Relaxed surfaces of RhRuFe6 (Pmma)

Miller indices refer to the conventional cell with roughly a = 4.1 Å, b = 4.1 Å, c = 11.8 Å. A slab's termination, or an adsorbate's site, needn't be the most stable one. Unless it was free, the lattice is the bulk crystal's, which may come from another functional.

A (114) slab with N added as an adsorbate (48 Fe, 1 N, 8 Rh and 8 Ru atoms, net moment 129.2 μB), relaxed in RPBE with the first 32 atoms held:
65
Lattice="5.7346 0 0 -0.0083 16.7778 0 0 0 20.9927" pbc="T T F"
Fe 0.73 2.662 5.892
Fe 3.589 2.669 5.903
Fe 2.15 4.749 5.906
Fe 5.03 4.723 5.875
Fe 2.158 0.588 5.966
Fe 5.027 0.592 5.963
Fe 0.715 15.321 6.086
Fe 3.585 15.321 6.081
Rh 3.608 6.831 6.228
Fe 2.147 13.273 6.188
Fe 5.017 13.268 6.187
Ru 0.697 6.85 6.289
Fe 0.736 11.225 6.272
Fe 3.558 11.223 6.259
Ru 2.123 9.078 6.449
Rh 5.022 9.123 6.397
Fe 2.159 2.71 7.883
Fe 5.027 2.711 7.893
Fe 0.726 0.665 7.984
Fe 3.592 0.661 7.975
Rh 0.718 4.837 8.06
Ru 3.6 4.847 8.051
Fe 2.149 15.398 8.106
Fe 5.02 15.399 8.105
Fe 0.717 13.357 8.211
Fe 3.584 13.359 8.208
Fe 2.153 11.333 8.323
Fe 5.015 11.336 8.314
Rh 2.155 7.144 8.484
Ru 5.025 7.145 8.46
Fe 0.716 9.317 8.49
Fe 3.583 9.305 8.473
Fe 2.159 0.736 10.021
Fe 5.027 0.718 10.003
Ru 0.706 2.892 10.036
Rh 3.599 2.893 10.013
Fe 0.72 15.475 10.182
Fe 3.582 15.478 10.175
Fe 2.151 13.446 10.293
Fe 5.018 13.457 10.293
Ru 2.147 5.195 10.433
Rh 5.025 5.216 10.438
Fe 0.721 11.414 10.397
Fe 3.58 11.413 10.398
Fe 2.151 9.377 10.486
Fe 5.017 9.372 10.451
Fe 0.732 7.338 10.618
Fe 3.567 7.339 10.631
Ru 3.624 0.971 12.044
Rh 0.716 0.931 12.096
Ru 5.044 3.216 12.213
Fe 2.175 15.608 12.232
Fe 5.001 15.588 12.226
Rh 2.136 3.225 12.264
Fe 0.751 13.541 12.316
Fe 3.554 13.537 12.316
Fe 5.019 11.531 12.395
Fe 0.573 9.462 12.485
Fe 3.73 9.464 12.484
Fe 2.15 11.418 12.499
Fe 0.743 5.348 12.611
Fe 3.568 5.324 12.588
Fe 5.017 7.363 12.584
Fe 2.155 7.508 12.709
N 2.152 9.527 13.31

A (114) slab with N added as an adsorbate (48 Fe, 1 N, 8 Rh and 8 Ru atoms, net moment 129.8 μB), relaxed in RPBE with the first 32 atoms held:
65
Lattice="5.7346 0 0 -0.0083 16.7778 0 0 0 20.9927" pbc="T T F"
Fe 0.73 2.662 5.892
Fe 3.589 2.669 5.903
Fe 2.15 4.749 5.906
Fe 5.03 4.723 5.875
Fe 2.158 0.588 5.966
Fe 5.027 0.592 5.963
Fe 0.715 15.321 6.086
Fe 3.585 15.321 6.081
Rh 3.608 6.831 6.228
Fe 2.147 13.273 6.188
Fe 5.017 13.268 6.187
Ru 0.697 6.85 6.289
Fe 0.736 11.225 6.272
Fe 3.558 11.223 6.259
Ru 2.123 9.078 6.449
Rh 5.022 9.123 6.397
Fe 2.159 2.71 7.883
Fe 5.027 2.711 7.893
Fe 0.726 0.665 7.984
Fe 3.592 0.661 7.975
Rh 0.718 4.837 8.06
Ru 3.6 4.847 8.051
Fe 2.149 15.398 8.106
Fe 5.02 15.399 8.105
Fe 0.717 13.357 8.211
Fe 3.584 13.359 8.208
Fe 2.153 11.333 8.323
Fe 5.015 11.336 8.314
Rh 2.155 7.144 8.484
Ru 5.025 7.145 8.46
Fe 0.716 9.317 8.49
Fe 3.583 9.305 8.473
Fe 2.159 0.726 10.002
Fe 5.027 0.744 10.014
Ru 0.756 2.917 10.041
Rh 3.567 2.913 10.023
Fe 0.716 15.487 10.177
Fe 3.584 15.489 10.168
Fe 2.151 13.466 10.282
Fe 5.017 13.466 10.279
Rh 5.019 5.2 10.388
Fe 0.715 11.429 10.384
Fe 3.585 11.429 10.384
Ru 2.156 5.214 10.465
Fe 2.15 9.391 10.518
Fe 5.018 9.391 10.508
Fe 0.718 7.34 10.61
Fe 3.585 7.345 10.624
Ru 3.575 0.946 12.042
Rh 0.75 0.913 12.089
Ru 5.022 3.1 12.233
Fe 2.17 15.575 12.234
Fe 4.996 15.608 12.227
Rh 2.144 3.234 12.259
Fe 0.71 13.561 12.306
Fe 3.592 13.557 12.304
Fe 2.149 11.529 12.408
Fe 5.018 11.524 12.405
Fe 0.727 9.499 12.532
Fe 3.575 9.502 12.529
Fe 0.678 5.403 12.641
Fe 3.624 5.388 12.638
Fe 2.152 7.421 12.622
Fe 5.017 7.491 12.599
N 5.027 4.499 13.464

A (114) slab with N added as an adsorbate (48 Fe, 1 N, 8 Rh and 8 Ru atoms, net moment 130.7 μB), relaxed in RPBE with the first 32 atoms held:
65
Lattice="5.7346 0 0 -0.0083 16.7778 0 0 0 20.9927" pbc="T T F"
Fe 0.73 2.662 5.892
Fe 3.589 2.669 5.903
Fe 2.15 4.749 5.906
Fe 5.03 4.723 5.875
Fe 2.158 0.588 5.966
Fe 5.027 0.592 5.963
Fe 0.715 15.321 6.086
Fe 3.585 15.321 6.081
Rh 3.608 6.831 6.228
Fe 2.147 13.273 6.188
Fe 5.017 13.268 6.187
Ru 0.697 6.85 6.289
Fe 0.736 11.225 6.272
Fe 3.558 11.223 6.259
Ru 2.123 9.078 6.449
Rh 5.022 9.123 6.397
Fe 2.159 2.71 7.883
Fe 5.027 2.711 7.893
Fe 0.726 0.665 7.984
Fe 3.592 0.661 7.975
Rh 0.718 4.837 8.06
Ru 3.6 4.847 8.051
Fe 2.149 15.398 8.106
Fe 5.02 15.399 8.105
Fe 0.717 13.357 8.211
Fe 3.584 13.359 8.208
Fe 2.153 11.333 8.323
Fe 5.015 11.336 8.314
Rh 2.155 7.144 8.484
Ru 5.025 7.145 8.46
Fe 0.716 9.317 8.49
Fe 3.583 9.305 8.473
Fe 2.171 0.74 10.045
Fe 5.018 0.726 10.034
Ru 0.716 2.894 10.03
Rh 3.589 2.897 9.992
Fe 0.72 15.476 10.187
Fe 3.582 15.476 10.167
Fe 2.147 13.449 10.285
Fe 5.022 13.451 10.283
Ru 2.149 5.194 10.439
Rh 5.021 5.202 10.431
Fe 0.715 11.408 10.388
Fe 3.585 11.408 10.382
Fe 2.15 9.37 10.518
Fe 5.018 9.367 10.508
Fe 0.717 7.323 10.602
Fe 3.584 7.328 10.612
Rh 0.724 0.921 12.096
Ru 3.615 0.994 12.164
Ru 5.052 3.19 12.201
Rh 2.128 3.214 12.258
Fe 0.717 13.523 12.324
Fe 3.585 13.488 12.307
Fe 2.151 15.544 12.266
Fe 5.02 15.544 12.254
Fe 2.154 11.476 12.407
Fe 5.014 11.476 12.403
Fe 0.716 9.437 12.535
Fe 3.586 9.441 12.531
Fe 0.712 5.324 12.621
Fe 3.595 5.288 12.592
Fe 2.156 7.366 12.591
Fe 5.012 7.374 12.601
N 3.588 16.219 13.221

A (114) slab with O added as an adsorbate (48 Fe, 1 O, 8 Rh and 8 Ru atoms, net moment 130.1 μB), relaxed in RPBE with the first 32 atoms held:
65
Lattice="5.7346 0 0 -0.0083 16.7778 0 0 0 20.9927" pbc="T T F"
Fe 0.73 2.662 5.892
Fe 3.589 2.669 5.903
Fe 2.15 4.749 5.906
Fe 5.03 4.723 5.875
Fe 2.158 0.588 5.966
Fe 5.027 0.592 5.963
Fe 0.715 15.321 6.086
Fe 3.585 15.321 6.081
Rh 3.608 6.831 6.228
Fe 2.147 13.273 6.188
Fe 5.017 13.268 6.187
Ru 0.697 6.85 6.289
Fe 0.736 11.225 6.272
Fe 3.558 11.223 6.259
Ru 2.123 9.078 6.449
Rh 5.022 9.123 6.397
Fe 2.159 2.71 7.883
Fe 5.027 2.711 7.893
Fe 0.726 0.665 7.984
Fe 3.592 0.661 7.975
Rh 0.718 4.837 8.06
Ru 3.6 4.847 8.051
Fe 2.149 15.398 8.106
Fe 5.02 15.399 8.105
Fe 0.717 13.357 8.211
Fe 3.584 13.359 8.208
Fe 2.153 11.333 8.323
Fe 5.015 11.336 8.314
Rh 2.155 7.144 8.484
Ru 5.025 7.145 8.46
Fe 0.716 9.317 8.49
Fe 3.583 9.305 8.473
Fe 2.163 0.72 10.009
Fe 5.023 0.707 9.993
Rh 3.591 2.88 10.012
Ru 0.715 2.866 10.05
Fe 0.719 15.483 10.171
Fe 3.581 15.479 10.194
Fe 2.146 13.447 10.282
Fe 5.022 13.449 10.28
Ru 2.148 5.191 10.437
Rh 5.023 5.198 10.421
Fe 0.715 11.41 10.387
Fe 3.585 11.405 10.381
Fe 2.151 9.368 10.519
Fe 5.017 9.366 10.51
Fe 0.717 7.321 10.598
Fe 3.584 7.324 10.61
Ru 3.621 0.945 12.026
Rh 0.712 1.008 12.072
Ru 5.022 3.219 12.208
Rh 2.161 3.231 12.266
Fe 3.584 13.517 12.259
Fe 2.178 15.592 12.28
Fe 4.994 15.586 12.267
Fe 2.15 11.465 12.404
Fe 5.018 11.465 12.4
Fe 0.718 13.471 12.357
Fe 0.716 9.434 12.531
Fe 3.585 9.43 12.535
Fe 0.714 5.315 12.609
Fe 3.593 5.314 12.597
Fe 2.152 7.369 12.592
Fe 5.018 7.375 12.601
O 0.711 15.063 13.361

A (114) slab with O added as an adsorbate (48 Fe, 1 O, 8 Rh and 8 Ru atoms, net moment 130.5 μB), relaxed in RPBE with the first 32 atoms held:
65
Lattice="5.7346 0 0 -0.0083 16.7778 0 0 0 20.9927" pbc="T T F"
Fe 0.73 2.662 5.892
Fe 3.589 2.669 5.903
Fe 2.15 4.749 5.906
Fe 5.03 4.723 5.875
Fe 2.158 0.588 5.966
Fe 5.027 0.592 5.963
Fe 0.715 15.321 6.086
Fe 3.585 15.321 6.081
Rh 3.608 6.831 6.228
Fe 2.147 13.273 6.188
Fe 5.017 13.268 6.187
Ru 0.697 6.85 6.289
Fe 0.736 11.225 6.272
Fe 3.558 11.223 6.259
Ru 2.123 9.078 6.449
Rh 5.022 9.123 6.397
Fe 2.159 2.71 7.883
Fe 5.027 2.711 7.893
Fe 0.726 0.665 7.984
Fe 3.592 0.661 7.975
Rh 0.718 4.837 8.06
Ru 3.6 4.847 8.051
Fe 2.149 15.398 8.106
Fe 5.02 15.399 8.105
Fe 0.717 13.357 8.211
Fe 3.584 13.359 8.208
Fe 2.153 11.333 8.323
Fe 5.015 11.336 8.314
Rh 2.155 7.144 8.484
Ru 5.025 7.145 8.46
Fe 0.716 9.317 8.49
Fe 3.583 9.305 8.473
Fe 2.159 0.736 10.017
Fe 5.028 0.708 9.996
Ru 0.701 2.889 10.026
Rh 3.615 2.887 10.002
Fe 0.721 15.479 10.178
Fe 3.58 15.482 10.17
Fe 2.151 13.46 10.283
Fe 5.018 13.462 10.28
Ru 2.156 5.168 10.4
Fe 0.716 11.423 10.385
Fe 3.586 11.423 10.385
Rh 5.023 5.205 10.477
Fe 2.151 9.377 10.521
Fe 5.018 9.378 10.496
Fe 0.732 7.319 10.614
Fe 3.571 7.323 10.631
Ru 3.624 0.949 12.036
Rh 0.706 0.913 12.088
Rh 2.148 3.161 12.224
Ru 5.041 3.201 12.2
Fe 2.175 15.606 12.237
Fe 4.999 15.591 12.226
Fe 0.72 13.565 12.305
Fe 3.584 13.56 12.305
Fe 2.151 11.525 12.411
Fe 5.02 11.533 12.406
Fe 0.707 9.503 12.519
Fe 3.598 9.504 12.516
Fe 5.022 7.432 12.554
Fe 0.711 5.312 12.672
Fe 3.601 5.305 12.655
Fe 2.155 7.504 12.675
O 2.161 5.91 13.727

A (114) slab with O added as an adsorbate (48 Fe, 1 O, 8 Rh and 8 Ru atoms, net moment 130.6 μB), relaxed in RPBE with the first 32 atoms held:
65
Lattice="5.7346 0 0 -0.0083 16.7778 0 0 0 20.9927" pbc="T T F"
Fe 0.73 2.662 5.892
Fe 3.589 2.669 5.903
Fe 2.15 4.749 5.906
Fe 5.03 4.723 5.875
Fe 2.158 0.588 5.966
Fe 5.027 0.592 5.963
Fe 0.715 15.321 6.086
Fe 3.585 15.321 6.081
Rh 3.608 6.831 6.228
Fe 2.147 13.273 6.188
Fe 5.017 13.268 6.187
Ru 0.697 6.85 6.289
Fe 0.736 11.225 6.272
Fe 3.558 11.223 6.259
Ru 2.123 9.078 6.449
Rh 5.022 9.123 6.397
Fe 2.159 2.71 7.883
Fe 5.027 2.711 7.893
Fe 0.726 0.665 7.984
Fe 3.592 0.661 7.975
Rh 0.718 4.837 8.06
Ru 3.6 4.847 8.051
Fe 2.149 15.398 8.106
Fe 5.02 15.399 8.105
Fe 0.717 13.357 8.211
Fe 3.584 13.359 8.208
Fe 2.153 11.333 8.323
Fe 5.015 11.336 8.314
Rh 2.155 7.144 8.484
Ru 5.025 7.145 8.46
Fe 0.716 9.317 8.49
Fe 3.583 9.305 8.473
Fe 2.158 0.73 10.005
Fe 5.028 0.726 9.997
Ru 0.726 2.908 10.044
Rh 3.588 2.906 10.02
Fe 0.718 15.481 10.176
Fe 3.581 15.485 10.168
Fe 2.151 13.461 10.282
Fe 5.017 13.462 10.279
Rh 5.018 5.199 10.404
Fe 0.715 11.425 10.384
Fe 3.585 11.424 10.384
Ru 2.153 5.215 10.491
Fe 2.151 9.386 10.516
Fe 5.018 9.387 10.506
Fe 0.718 7.334 10.605
Fe 3.585 7.339 10.617
Ru 3.605 0.947 12.033
Rh 0.729 0.903 12.082
Ru 5.017 3.099 12.244
Rh 2.138 3.197 12.245
Fe 2.171 15.581 12.234
Fe 4.994 15.588 12.221
Fe 3.588 13.549 12.304
Fe 0.715 13.554 12.305
Fe 2.15 11.515 12.408
Fe 5.018 11.513 12.406
Fe 0.726 9.482 12.529
Fe 3.578 9.485 12.526
Fe 3.595 5.337 12.646
Fe 2.154 7.397 12.602
Fe 5.017 7.464 12.578
Fe 0.707 5.353 12.655
O 5.018 4.504 13.626

A (114) slab (48 Fe, 8 Rh and 8 Ru atoms, net moment 131.2 μB), relaxed in RPBE with the first 32 atoms held:
64
Lattice="5.7346 0 0 -0.0083 16.7778 0 0 0 20.9927" pbc="T T F"
Fe 0.73 2.662 5.892
Fe 3.589 2.669 5.903
Fe 2.15 4.749 5.906
Fe 5.03 4.723 5.875
Fe 2.158 0.588 5.966
Fe 5.027 0.592 5.963
Fe 0.715 15.321 6.086
Fe 3.585 15.321 6.081
Rh 3.608 6.831 6.228
Fe 2.147 13.273 6.188
Fe 5.017 13.268 6.187
Ru 0.697 6.85 6.289
Fe 0.736 11.225 6.272
Fe 3.558 11.223 6.259
Ru 2.123 9.078 6.449
Rh 5.022 9.123 6.397
Fe 2.159 2.71 7.883
Fe 5.027 2.711 7.893
Fe 0.726 0.665 7.984
Fe 3.592 0.661 7.975
Rh 0.718 4.837 8.06
Ru 3.6 4.847 8.051
Fe 2.149 15.398 8.106
Fe 5.02 15.399 8.105
Fe 0.717 13.357 8.211
Fe 3.584 13.359 8.208
Fe 2.153 11.333 8.323
Fe 5.015 11.336 8.314
Rh 2.155 7.144 8.484
Ru 5.025 7.145 8.46
Fe 0.716 9.317 8.49
Fe 3.583 9.305 8.473
Fe 2.159 0.731 10.02
Fe 5.027 0.718 10.005
Ru 0.716 2.89 10.03
Rh 3.591 2.89 10.01
Fe 0.719 15.477 10.179
Fe 3.582 15.481 10.171
Fe 2.151 13.454 10.285
Fe 5.018 13.455 10.282
Ru 2.145 5.192 10.443
Rh 5.023 5.203 10.43
Fe 0.715 11.414 10.388
Fe 3.586 11.414 10.387
Fe 2.151 9.375 10.518
Fe 5.018 9.371 10.509
Fe 0.718 7.327 10.602
Fe 3.584 7.328 10.613
Ru 3.62 0.962 12.045
Rh 0.719 0.917 12.096
Ru 5.045 3.191 12.205
Fe 2.176 15.596 12.234
Fe 4.999 15.59 12.221
Rh 2.134 3.209 12.264
Fe 0.719 13.548 12.306
Fe 3.586 13.544 12.305
Fe 2.15 11.495 12.412
Fe 5.019 11.496 12.407
Fe 0.716 9.45 12.531
Fe 3.587 9.453 12.527
Fe 0.713 5.317 12.618
Fe 3.593 5.291 12.591
Fe 2.155 7.372 12.593
Fe 5.014 7.379 12.602
